Relaxed structures: PdAu3In3Sn3

Films of PdAu3In3Sn3 with (11-20) faces were cut to different thicknesses. Each has the bulk's composition, and bare surfaces. Indices refer to the conventional cell of the ordered crystal (P3m1). The in-plane lattice was held at the bulk's, and all atoms relaxed.

PdAu3In3Sn3 (P3m1), relaxed in PBEsol:
{"group": "P3m1", "cell": {"a": 4.433, "c": 13.233}, "sites": [["Au", "1a", 0, 0, 0.2077], ["Au", "1c", "2/3", "1/3", 0.5014], ["Au", "1c", "2/3", "1/3", 0.7143], ["In", "1a", 0, 0, 0.4228], ["In", "1c", "2/3", "1/3", 0.2838], ["In", "1c", "2/3", "1/3", 0.9353], ["Pd", "1a", 0, 0, 0.0015], ["Sn", "1a", 0, 0, 0.7957], ["Sn", "1b", "1/3", "2/3", 0.0955], ["Sn", "1b", "1/3", "2/3", 0.6028]]}

The (11-20) surface of PdAu3In3Sn3 (P3m1), 4.4 Å film, relaxed in r2SCAN:
20
Lattice="13.329 0 0 0 7.7203 0 0 0 15.2168" pbc="T T F"
Sn 2.686 3.817 6.18
In 7.802 3.896 6.264
In 9.558 6.675 6.34
Au 10.541 4.028 6.54
Sn 5.179 0.959 6.558
Pd 13.312 3.904 6.591
In 0.975 6.409 6.594
Sn 11.993 1.423 6.653
Au 3.748 6.302 6.827
Au 6.706 6.337 6.865
Au 3.748 2.441 8.389
Au 6.706 2.477 8.351
Pd 13.312 0.044 8.626
In 0.975 2.549 8.622
Sn 11.993 5.283 8.564
Au 10.541 0.168 8.677
Sn 5.179 4.819 8.659
In 9.558 2.815 8.877
In 7.802 0.036 8.953
Sn 2.686 7.677 9.037

The (11-20) surface of PdAu3In3Sn3 (P3m1), 4.4 Å film, relaxed in PBEsol:
20
Lattice="13.233 0 0 0 7.6791 0 0 0 15.2168" pbc="T T F"
Sn 2.75 3.726 6.285
In 7.712 3.882 6.367
In 9.452 6.547 6.375
Sn 5.027 1.077 6.548
In 0.962 6.396 6.481
Pd 0.054 3.86 6.6
Au 10.503 3.962 6.608
Au 3.72 6.288 6.617
Sn 11.995 1.434 6.673
Au 6.571 6.344 6.774
Au 6.571 2.504 8.443
Sn 11.995 5.274 8.544
Pd 0.054 0.02 8.617
Au 10.503 0.122 8.609
Au 3.72 2.449 8.6
In 0.962 2.556 8.736
Sn 5.027 4.917 8.668
In 7.712 0.042 8.85
In 9.452 2.708 8.842
Sn 2.75 7.565 8.932

The (11-20) surface of PdAu3In3Sn3 (P3m1), 6.7 Å film, relaxed in r2SCAN:
30
Lattice="13.329 0 0 0 7.7203 0 0 0 17.4335" pbc="T T F"
Sn 2.775 3.711 6.243
In 7.649 3.723 6.329
In 9.471 6.51 6.291
Sn 5.151 1.208 6.49
In 0.991 6.486 6.479
Pd 0.03 3.974 6.626
Au 6.641 6.343 6.578
Au 10.521 3.993 6.708
Au 3.818 6.251 6.667
Sn 12.027 1.57 6.756
Sn 2.758 0.043 8.717
Pd 0.032 0.169 8.717
Au 6.627 2.385 8.717
In 9.4 2.536 8.717
Au 3.805 2.565 8.717
In 1.05 2.728 8.717
Sn 5.265 4.909 8.717
Sn 12.156 5.322 8.717
In 7.738 7.615 8.717
Au 10.539 7.713 8.717
Sn 12.027 1.57 10.678
Au 10.521 3.993 10.726
Pd 0.03 3.974 10.807
Au 3.818 6.251 10.766
Sn 5.151 1.208 10.944
Au 6.641 6.343 10.856
In 0.991 6.486 10.955
In 7.649 3.723 11.105
In 9.471 6.51 11.142
Sn 2.775 3.711 11.191

The (11-20) surface of PdAu3In3Sn3 (P3m1), 6.7 Å film, relaxed in PBEsol:
30
Lattice="13.233 0 0 0 7.6791 0 0 0 17.4335" pbc="T T F"
Sn 2.748 3.7 6.261
In 9.411 6.472 6.328
In 7.593 3.735 6.367
Sn 5.123 1.203 6.505
Au 6.588 6.342 6.55
In 0.976 6.433 6.498
Pd 0.02 3.928 6.617
Au 3.796 6.236 6.64
Au 10.452 3.955 6.699
Sn 11.938 1.532 6.757
Sn 2.757 0.035 8.717
Pd 0.038 0.145 8.717
Au 6.57 2.392 8.717
In 9.341 2.515 8.717
Au 3.775 2.574 8.717
In 1.028 2.699 8.717
Sn 5.229 4.932 8.717
Sn 12.07 5.266 8.717
In 7.662 7.577 8.717
Au 10.47 7.66 8.717
Sn 11.938 1.532 10.677
Au 10.452 3.955 10.735
Pd 0.02 3.928 10.817
Au 3.796 6.236 10.793
Sn 5.123 1.203 10.929
Au 6.588 6.342 10.884
In 0.976 6.433 10.935
In 7.593 3.735 11.067
In 9.411 6.472 11.106
Sn 2.748 3.7 11.173

The (11-20) surface of PdAu3In3Sn3 (P3m1), 8.9 Å film, relaxed in r2SCAN:
40
Lattice="13.329 0 0 0 7.7203 0 0 0 19.6503" pbc="T T F"
Sn 2.737 3.722 6.305
In 7.703 3.87 6.327
In 0.906 6.42 6.442
In 9.553 6.517 6.395
Sn 5.084 1.208 6.539
Sn 12.013 1.418 6.631
Pd 0.001 3.884 6.614
Au 10.548 3.935 6.622
Au 3.786 6.266 6.616
Au 6.669 6.444 6.604
Au 6.65 2.507 8.596
Sn 2.743 0.01 8.689
Au 10.578 0.028 8.728
Pd 0.029 0.099 8.693
In 0.951 2.647 8.734
In 9.501 2.566 8.733
Sn 5.265 5.041 8.706
Sn 12.118 5.232 8.727
Au 3.811 2.556 8.778
In 7.698 7.689 8.797
Sn 5.265 1.181 10.945
Sn 12.118 1.372 10.924
In 7.698 3.828 10.853
Au 10.578 3.888 10.922
Au 3.811 6.416 10.873
In 9.501 6.426 10.917
In 0.951 6.507 10.916
Sn 2.743 3.87 10.961
Pd 0.029 3.959 10.957
Au 6.65 6.367 11.054
Pd 0.001 0.023 13.036
Au 10.548 0.075 13.028
Au 3.786 2.405 13.035
Au 6.669 2.583 13.046
Sn 12.013 5.278 13.02
Sn 5.084 5.068 13.112
In 0.906 2.56 13.209
In 7.703 0.01 13.323
In 9.553 2.657 13.255
Sn 2.737 7.582 13.346

The (11-20) surface of PdAu3In3Sn3 (P3m1), 8.9 Å film, relaxed in PBEsol:
40
Lattice="13.233 0 0 0 7.6791 0 0 0 19.6503" pbc="T T F"
Sn 2.718 3.717 6.338
In 7.639 3.851 6.374
In 9.474 6.464 6.423
Sn 5.082 1.2 6.546
In 0.905 6.375 6.474
Au 10.475 3.904 6.624
Pd 13.231 3.856 6.628
Au 3.774 6.254 6.601
Au 6.608 6.417 6.58
Sn 11.927 1.424 6.661
Au 6.594 2.492 8.622
Sn 2.733 0.007 8.691
Au 10.501 0.024 8.728
Pd 0.023 0.09 8.693
In 9.429 2.553 8.742
Sn 5.228 5.036 8.707
Sn 12.014 5.193 8.734
Au 3.788 2.549 8.768
In 0.945 2.627 8.752
In 7.636 7.638 8.783
Sn 5.228 1.196 10.943
Sn 12.014 1.353 10.916
In 7.636 3.799 10.867
Au 10.501 3.864 10.922
Au 3.788 6.389 10.883
In 9.429 6.392 10.909
In 0.945 6.467 10.899
Sn 2.733 3.847 10.959
Pd 0.023 3.929 10.958
Au 6.594 6.331 11.029
Pd 13.231 0.016 13.022
Au 10.475 0.065 13.026
Au 3.774 2.415 13.049
Sn 11.927 5.264 12.989
Au 6.608 2.578 13.07
Sn 5.082 5.039 13.104
In 0.905 2.536 13.177
In 9.474 2.625 13.228
In 7.639 0.012 13.277
Sn 2.718 7.556 13.313
